Relaxed structures from a DFT study of these cases:
- the reaction AcOH → C2H3O2* + H* (by C-H scission; AcOH = acetic acid) on bare Co(0001)
- the reaction AcOH → OAc* + H* (by O-H scission; AcOH = acetic acid) on bare Co(0001)
- acetic acid adsorbed on bare Co(0001)

They can include metastable forms and reference structures, such as a clean host or a free molecule. Learned potentials proposed many of the starting structures, and made any amorphous part.

A slab (C2Co64H4O2, net moment 114.6 μB), relaxed in r2SCAN+rVV10 with the first 32 atoms held:
72
Lattice="9.8533 0 0 -4.9267 8.5332 0 0 0 25" pbc="T T F"
Co 0 1.422 6
Co 2.463 1.422 6
Co 4.927 1.422 6
Co 7.39 1.422 6
Co -1.232 3.556 6
Co 1.232 3.556 6
Co 3.695 3.556 6
Co 6.158 3.556 6
Co -2.463 5.689 6
Co 0 5.689 6
Co 2.463 5.689 6
Co 4.927 5.689 6
Co -3.695 7.822 6
Co -1.232 7.822 6
Co 1.232 7.822 6
Co 3.695 7.822 6
Co 1.232 0.711 8.001
Co 3.695 0.711 8.001
Co 6.158 0.711 8.001
Co 8.622 0.711 8.001
Co 0 2.844 8.001
Co 2.463 2.844 8.001
Co 4.927 2.844 8.001
Co 7.39 2.844 8.001
Co -1.232 4.978 8.001
Co 1.232 4.978 8.001
Co 3.695 4.978 8.001
Co 6.158 4.978 8.001
Co -2.463 7.111 8.001
Co 0 7.111 8.001
Co 2.463 7.111 8.001
Co 4.927 7.111 8.001
Co -2.473 5.69 10.05
Co -0.005 5.696 10.049
Co -0.005 1.449 10.104
Co 2.463 1.422 10.054
Co 4.922 1.424 10.061
Co 7.381 1.421 10.055
Co -1.218 3.547 10.085
Co 1.209 3.548 10.086
Co 3.689 3.559 10.055
Co 6.155 3.559 10.054
Co 2.464 5.69 10.05
Co 4.922 5.689 10.069
Co -3.702 7.825 10.055
Co -1.235 7.823 10.065
Co 1.226 7.823 10.065
Co 3.693 7.825 10.055
Co 1.241 0.695 11.973
Co 3.695 0.709 11.986
Co 6.15 0.708 11.986
Co 8.604 0.696 11.975
Co 2.474 2.847 11.971
Co 4.923 2.846 11.984
Co 7.372 2.848 11.97
Co -1.243 4.99 11.963
Co 1.236 4.99 11.965
Co 3.686 4.978 11.989
Co 6.159 4.978 11.989
Co -2.464 7.107 11.984
Co -0.004 7.105 11.996
Co 2.457 7.107 11.984
Co 4.923 7.108 11.987
Co -0.004 2.856 12.176
H -0.007 4.86 14.064
O -0.01 2.52 14.183
O -0.012 4.604 15.031
C -0.017 3.295 15.141
C -0.044 2.807 16.549
H 0.037 1.725 16.568
H -0.98 3.12 17.015
H 0.769 3.265 17.112

A slab (C2Co64H4O2, net moment 114.7 μB), relaxed in r2SCAN+rVV10 with the first 32 atoms held:
72
Lattice="9.8533 0 0 -4.9267 8.5332 0 0 0 25" pbc="T T F"
Co 0 1.422 6
Co 2.463 1.422 6
Co 4.927 1.422 6
Co 7.39 1.422 6
Co -1.232 3.556 6
Co 1.232 3.556 6
Co 3.695 3.556 6
Co 6.158 3.556 6
Co -2.463 5.689 6
Co 0 5.689 6
Co 2.463 5.689 6
Co 4.927 5.689 6
Co -3.695 7.822 6
Co -1.232 7.822 6
Co 1.232 7.822 6
Co 3.695 7.822 6
Co 1.232 0.711 8.001
Co 3.695 0.711 8.001
Co 6.158 0.711 8.001
Co 8.622 0.711 8.001
Co 0 2.844 8.001
Co 2.463 2.844 8.001
Co 4.927 2.844 8.001
Co 7.39 2.844 8.001
Co -1.232 4.978 8.001
Co 1.232 4.978 8.001
Co 3.695 4.978 8.001
Co 6.158 4.978 8.001
Co -2.463 7.111 8.001
Co 0 7.111 8.001
Co 2.463 7.111 8.001
Co 4.927 7.111 8.001
Co -0.01 1.423 10.047
Co 0.001 5.687 10.041
Co 4.92 5.686 10.039
Co -1.234 7.829 10.048
Co 2.46 1.432 10.051
Co 4.939 1.413 10.065
Co 7.387 1.431 10.145
Co -1.246 3.547 10.067
Co 6.166 3.549 10.069
Co 1.233 3.564 10.052
Co 3.691 3.558 10.054
Co -2.466 5.694 10.058
Co 2.462 5.704 10.066
Co -3.696 7.827 10.05
Co 1.238 7.822 10.087
Co 3.69 7.826 10.086
Co 1.233 0.713 11.973
Co 3.685 0.713 11.974
Co 8.681 0.685 12.049
Co 0.012 2.846 11.96
Co 2.453 2.85 11.984
Co 4.904 2.852 11.964
Co -1.225 4.985 11.971
Co 1.23 4.99 11.981
Co 3.691 4.99 11.976
Co 6.149 4.992 11.967
Co -2.46 7.12 11.982
Co -0.038 7.093 11.96
Co 4.96 7.088 11.956
Co 6.084 0.743 12.125
Co 7.389 2.906 12.087
Co 2.436 7.119 12.057
O 7.465 0.171 13.583
C 6.572 1.103 13.979
O 7.187 2.385 14.154
H 8.089 2.242 14.488
H 0.268 8.32 14.934
C 5.671 0.748 15.122
H 4.905 1.512 15.241
H 6.262 0.687 16.045

A slab (C2Co64H4O2, net moment 114.6 μB), relaxed in r2SCAN+rVV10 with the first 32 atoms held:
72
Lattice="9.8533 0 0 -4.9267 8.5332 0 0 0 25" pbc="T T F"
Co 0 1.422 6
Co 2.463 1.422 6
Co 4.927 1.422 6
Co 7.39 1.422 6
Co -1.232 3.556 6
Co 1.232 3.556 6
Co 3.695 3.556 6
Co 6.158 3.556 6
Co -2.463 5.689 6
Co 0 5.689 6
Co 2.463 5.689 6
Co 4.927 5.689 6
Co -3.695 7.822 6
Co -1.232 7.822 6
Co 1.232 7.822 6
Co 3.695 7.822 6
Co 1.232 0.711 8.001
Co 3.695 0.711 8.001
Co 6.158 0.711 8.001
Co 8.622 0.711 8.001
Co 0 2.844 8.001
Co 2.463 2.844 8.001
Co 4.927 2.844 8.001
Co 7.39 2.844 8.001
Co -1.232 4.978 8.001
Co 1.232 4.978 8.001
Co 3.695 4.978 8.001
Co 6.158 4.978 8.001
Co -2.463 7.111 8.001
Co 0 7.111 8.001
Co 2.463 7.111 8.001
Co 4.927 7.111 8.001
Co -0.008 1.421 10.054
Co 2.458 1.445 10.093
Co 4.926 1.422 10.054
Co 7.386 1.424 10.061
Co 1.243 3.548 10.083
Co 3.671 3.548 10.096
Co -1.236 3.561 10.051
Co 6.152 3.56 10.054
Co -2.467 5.692 10.068
Co -0.006 5.69 10.053
Co 2.46 5.696 10.054
Co 4.925 5.689 10.055
Co -3.696 7.823 10.053
Co -1.238 7.824 10.056
Co 1.228 7.824 10.063
Co 3.691 7.824 10.063
Co 1.22 0.696 11.971
Co 3.701 0.695 11.971
Co 6.159 0.711 11.986
Co 8.618 0.712 11.987
Co -0.017 2.846 11.967
Co 4.946 2.845 11.97
Co 7.389 2.846 11.983
Co -1.233 4.979 11.986
Co 1.223 4.992 11.967
Co 3.701 4.998 11.972
Co 6.158 4.981 11.99
Co -2.467 7.112 11.991
Co -0.002 7.109 11.988
Co 2.46 7.115 11.988
Co 4.924 7.114 11.986
Co 2.455 2.847 12.154
O 2.758 2.821 14.191
H 0.172 2.179 14.71
H 0.313 3.921 14.755
C 2.088 2.89 15.215
C 0.613 3.006 15.277
H 3.645 2.79 16.235
H 0.248 3.012 16.299
O 2.692 2.863 16.403

A slab (C2Co64H4O2, net moment 114.6 μB), relaxed in r2SCAN+rVV10 with the first 32 atoms held:
72
Lattice="9.8533 0 0 -4.9267 8.5332 0 0 0 25" pbc="T T F"
Co 0 1.422 6
Co 2.463 1.422 6
Co 4.927 1.422 6
Co 7.39 1.422 6
Co -1.232 3.556 6
Co 1.232 3.556 6
Co 3.695 3.556 6
Co 6.158 3.556 6
Co -2.463 5.689 6
Co 0 5.689 6
Co 2.463 5.689 6
Co 4.927 5.689 6
Co -3.695 7.822 6
Co -1.232 7.822 6
Co 1.232 7.822 6
Co 3.695 7.822 6
Co 1.232 0.711 8.001
Co 3.695 0.711 8.001
Co 6.158 0.711 8.001
Co 8.622 0.711 8.001
Co 0 2.844 8.001
Co 2.463 2.844 8.001
Co 4.927 2.844 8.001
Co 7.39 2.844 8.001
Co -1.232 4.978 8.001
Co 1.232 4.978 8.001
Co 3.695 4.978 8.001
Co 6.158 4.978 8.001
Co -2.463 7.111 8.001
Co 0 7.111 8.001
Co 2.463 7.111 8.001
Co 4.927 7.111 8.001
Co -0.004 1.428 10.052
Co 2.475 1.414 10.083
Co 4.903 1.413 10.098
Co 7.384 1.427 10.054
Co -1.235 3.559 10.068
Co 1.226 3.557 10.053
Co 3.692 3.563 10.054
Co 6.156 3.556 10.055
Co -2.464 5.689 10.053
Co -0.006 5.691 10.055
Co 2.46 5.691 10.063
Co 4.922 5.691 10.064
Co -3.703 7.822 10.054
Co -1.237 7.844 10.089
Co 1.232 7.822 10.053
Co 3.691 7.825 10.062
Co 1.217 0.712 11.968
Co 6.179 0.712 11.971
Co 8.623 0.714 11.984
Co -0.001 2.847 11.986
Co 7.389 2.849 11.99
Co 2.456 2.86 11.967
Co 4.932 2.866 11.974
Co -1.235 4.98 11.992
Co 1.231 4.976 11.988
Co 3.691 4.983 11.991
Co 6.155 4.982 11.987
Co -2.475 7.097 11.969
Co 0.006 7.096 11.968
Co 2.465 7.112 11.986
Co 4.923 7.113 11.988
Co 3.689 0.714 12.155
O 4 0.669 14.191
H 1.387 0.155 14.731
H 1.615 1.89 14.75
C 3.338 0.776 15.217
C 1.872 0.968 15.284
H 4.893 0.599 16.232
H 1.513 1.007 16.308
O 3.946 0.722 16.403

A slab (C2Co64H4O2, net moment 114.6 μB), relaxed in r2SCAN+rVV10 with the first 32 atoms held:
72
Lattice="9.8533 0 0 -4.9267 8.5332 0 0 0 25" pbc="T T F"
Co 0 1.422 6
Co 2.463 1.422 6
Co 4.927 1.422 6
Co 7.39 1.422 6
Co -1.232 3.556 6
Co 1.232 3.556 6
Co 3.695 3.556 6
Co 6.158 3.556 6
Co -2.463 5.689 6
Co 0 5.689 6
Co 2.463 5.689 6
Co 4.927 5.689 6
Co -3.695 7.822 6
Co -1.232 7.822 6
Co 1.232 7.822 6
Co 3.695 7.822 6
Co 1.232 0.711 8.001
Co 3.695 0.711 8.001
Co 6.158 0.711 8.001
Co 8.622 0.711 8.001
Co 0 2.844 8.001
Co 2.463 2.844 8.001
Co 4.927 2.844 8.001
Co 7.39 2.844 8.001
Co -1.232 4.978 8.001
Co 1.232 4.978 8.001
Co 3.695 4.978 8.001
Co 6.158 4.978 8.001
Co -2.463 7.111 8.001
Co 0 7.111 8.001
Co 2.463 7.111 8.001
Co 4.927 7.111 8.001
Co -0.004 1.424 10.063
Co 2.462 1.422 10.053
Co 4.921 1.424 10.056
Co 7.386 1.424 10.063
Co -1.236 3.558 10.061
Co 1.223 3.555 10.053
Co 3.69 3.578 10.089
Co 6.158 3.555 10.053
Co -2.469 5.694 10.054
Co -0.004 5.695 10.051
Co 2.475 5.681 10.086
Co 4.903 5.681 10.097
Co -3.698 7.822 10.055
Co -1.235 7.825 10.069
Co 1.226 7.824 10.054
Co 3.691 7.83 10.054
Co 1.229 0.716 11.987
Co 3.691 0.714 11.992
Co 6.156 0.71 11.988
Co 8.618 0.716 11.989
Co -0.004 2.845 11.986
Co 2.453 2.832 11.969
Co 4.931 2.83 11.97
Co 7.391 2.845 11.986
Co -1.232 4.98 11.983
Co 1.214 4.979 11.968
Co 6.179 4.978 11.97
Co -2.464 7.115 11.99
Co -0.001 7.112 11.988
Co 2.454 7.127 11.968
Co 4.932 7.132 11.972
Co 3.689 4.98 12.155
O 3.999 4.992 14.192
H 1.441 5.751 14.72
H 1.516 4.005 14.772
C 3.331 4.969 15.219
C 1.853 4.91 15.288
H 4.896 5.03 16.23
H 1.493 4.923 16.313
O 3.942 4.995 16.404

A slab (C2Co64H4O2, net moment 114.9 μB), relaxed in r2SCAN+rVV10 with the first 32 atoms held:
72
Lattice="9.8533 0 0 -4.9267 8.5332 0 0 0 25" pbc="T T F"
Co 0 1.422 6
Co 2.463 1.422 6
Co 4.927 1.422 6
Co 7.39 1.422 6
Co -1.232 3.556 6
Co 1.232 3.556 6
Co 3.695 3.556 6
Co 6.158 3.556 6
Co -2.463 5.689 6
Co 0 5.689 6
Co 2.463 5.689 6
Co 4.927 5.689 6
Co -3.695 7.822 6
Co -1.232 7.822 6
Co 1.232 7.822 6
Co 3.695 7.822 6
Co 1.232 0.711 8.001
Co 3.695 0.711 8.001
Co 6.158 0.711 8.001
Co 8.622 0.711 8.001
Co 0 2.844 8.001
Co 2.463 2.844 8.001
Co 4.927 2.844 8.001
Co 7.39 2.844 8.001
Co -1.232 4.978 8.001
Co 1.232 4.978 8.001
Co 3.695 4.978 8.001
Co 6.158 4.978 8.001
Co -2.463 7.111 8.001
Co 0 7.111 8.001
Co 2.463 7.111 8.001
Co 4.927 7.111 8.001
Co 0.003 1.429 10.115
Co 2.45 1.418 10.072
Co 4.921 1.427 10.053
Co 7.386 1.427 10.055
Co -1.229 3.551 10.074
Co 1.215 3.553 10.075
Co 3.691 3.559 10.056
Co 6.153 3.561 10.063
Co -2.47 5.69 10.053
Co -0.005 5.694 10.058
Co 2.46 5.688 10.053
Co 4.924 5.688 10.062
Co -3.702 7.834 10.071
Co -1.235 7.822 10.062
Co 1.224 7.822 10.061
Co 3.692 7.824 10.053
Co 3.696 0.712 11.98
Co 6.149 0.711 11.98
Co 8.569 0.685 11.979
Co 4.926 2.842 11.988
Co 2.489 2.864 11.964
Co 7.37 2.852 11.983
Co -1.239 4.978 11.978
Co 1.23 4.985 11.978
Co 3.689 4.986 11.99
Co 6.163 4.987 11.995
Co -2.474 7.113 11.987
Co -0.011 7.111 11.988
Co 2.458 7.11 11.979
Co 4.92 7.094 11.979
Co 1.263 0.695 12.085
Co -0.006 2.879 12.09
O 0.364 1.539 13.745
H -3.915 7.964 14.299
C 0.14 1.003 14.849
O -4.336 8.341 15.123
H 8.125 1.508 15.627
C -0.676 1.67 15.887
H -0.494 2.742 15.864
H -0.487 1.249 16.871

A slab (C2Co64H4O2, net moment 114.8 μB), relaxed in r2SCAN+rVV10 with the first 32 atoms held:
72
Lattice="9.8533 0 0 -4.9267 8.5332 0 0 0 25" pbc="T T F"
Co 0 1.422 6
Co 2.463 1.422 6
Co 4.927 1.422 6
Co 7.39 1.422 6
Co -1.232 3.556 6
Co 1.232 3.556 6
Co 3.695 3.556 6
Co 6.158 3.556 6
Co -2.463 5.689 6
Co 0 5.689 6
Co 2.463 5.689 6
Co 4.927 5.689 6
Co -3.695 7.822 6
Co -1.232 7.822 6
Co 1.232 7.822 6
Co 3.695 7.822 6
Co 1.232 0.711 8.001
Co 3.695 0.711 8.001
Co 6.158 0.711 8.001
Co 8.622 0.711 8.001
Co 0 2.844 8.001
Co 2.463 2.844 8.001
Co 4.927 2.844 8.001
Co 7.39 2.844 8.001
Co -1.232 4.978 8.001
Co 1.232 4.978 8.001
Co 3.695 4.978 8.001
Co 6.158 4.978 8.001
Co -2.463 7.111 8.001
Co 0 7.111 8.001
Co 2.463 7.111 8.001
Co 4.927 7.111 8.001
Co 1.222 3.559 10.049
Co 4.915 5.685 10.042
Co -0.017 1.414 10.073
Co 2.464 1.43 10.051
Co 4.924 1.42 10.072
Co 7.401 1.415 10.126
Co -1.251 3.557 10.065
Co 3.696 3.557 10.061
Co 6.163 3.553 10.063
Co -2.468 5.698 10.061
Co -0.005 5.697 10.064
Co 2.456 5.69 10.053
Co -3.694 7.818 10.056
Co -1.234 7.824 10.056
Co 1.22 7.834 10.073
Co 3.686 7.838 10.069
Co 1.242 0.716 11.956
Co 3.669 0.711 12.005
Co 6.146 0.734 12.038
Co 2.462 2.848 11.974
Co 0 2.863 11.956
Co 4.907 2.856 11.983
Co -1.238 4.957 11.98
Co 1.22 4.988 11.98
Co 3.689 4.987 11.979
Co 6.161 5 11.962
Co -2.46 7.106 12.019
Co 0.002 7.113 12.024
Co 2.451 7.107 11.964
Co 4.939 7.094 11.956
Co 8.68 0.678 12.114
Co 7.33 2.859 12.07
H -1.241 7.829 13.04
H 6.166 0.864 13.902
C 6.552 1.921 13.857
O 8.764 1.071 14.119
H 5.854 2.558 14.4
C 7.871 1.884 14.454
O 8.111 2.756 15.435
H -0.806 2.669 15.671

A slab (C2Co64H4O2, net moment 115 μB), relaxed in r2SCAN+rVV10 with the first 32 atoms held:
72
Lattice="9.8533 0 0 -4.9267 8.5332 0 0 0 25" pbc="T T F"
Co 0 1.422 6
Co 2.463 1.422 6
Co 4.927 1.422 6
Co 7.39 1.422 6
Co -1.232 3.556 6
Co 1.232 3.556 6
Co 3.695 3.556 6
Co 6.158 3.556 6
Co -2.463 5.689 6
Co 0 5.689 6
Co 2.463 5.689 6
Co 4.927 5.689 6
Co -3.695 7.822 6
Co -1.232 7.822 6
Co 1.232 7.822 6
Co 3.695 7.822 6
Co 1.232 0.711 8.001
Co 3.695 0.711 8.001
Co 6.158 0.711 8.001
Co 8.622 0.711 8.001
Co 0 2.844 8.001
Co 2.463 2.844 8.001
Co 4.927 2.844 8.001
Co 7.39 2.844 8.001
Co -1.232 4.978 8.001
Co 1.232 4.978 8.001
Co 3.695 4.978 8.001
Co 6.158 4.978 8.001
Co -2.463 7.111 8.001
Co 0 7.111 8.001
Co 2.463 7.111 8.001
Co 4.927 7.111 8.001
Co -0.01 1.42 10.039
Co 1.232 3.556 10.049
Co 3.69 3.557 10.05
Co 2.459 5.701 10.038
Co 2.464 1.424 10.061
Co 4.922 1.426 10.057
Co 7.375 1.424 10.063
Co -1.238 3.573 10.067
Co 6.154 3.572 10.065
Co -2.45 5.682 10.145
Co -0.019 5.693 10.077
Co 4.937 5.686 10.068
Co -3.685 7.814 10.068
Co -1.248 7.817 10.076
Co 1.222 7.829 10.061
Co 3.69 7.825 10.051
Co 1.228 0.724 11.959
Co 3.685 0.709 12.01
Co 6.145 0.723 12.023
Co 8.608 0.725 11.975
Co 0.014 2.824 11.956
Co 2.473 2.835 11.976
Co 7.38 2.836 11.964
Co 4.928 2.864 11.974
Co 1.253 4.979 11.951
Co 3.68 4.974 11.958
Co 0.003 7.118 12.001
Co 2.459 7.106 11.975
Co 4.881 7.141 11.957
Co -1.158 4.935 12.1
Co 6.117 4.993 12.083
Co -2.515 7.136 12.092
H -0.017 8.529 13.009
O -3.189 6.096 13.776
O -1.271 5.011 14.105
C -2.281 5.585 14.551
C -2.508 5.719 16.019
H 6.388 5.262 16.274
H -2.584 6.779 16.27
H -1.703 5.254 16.579
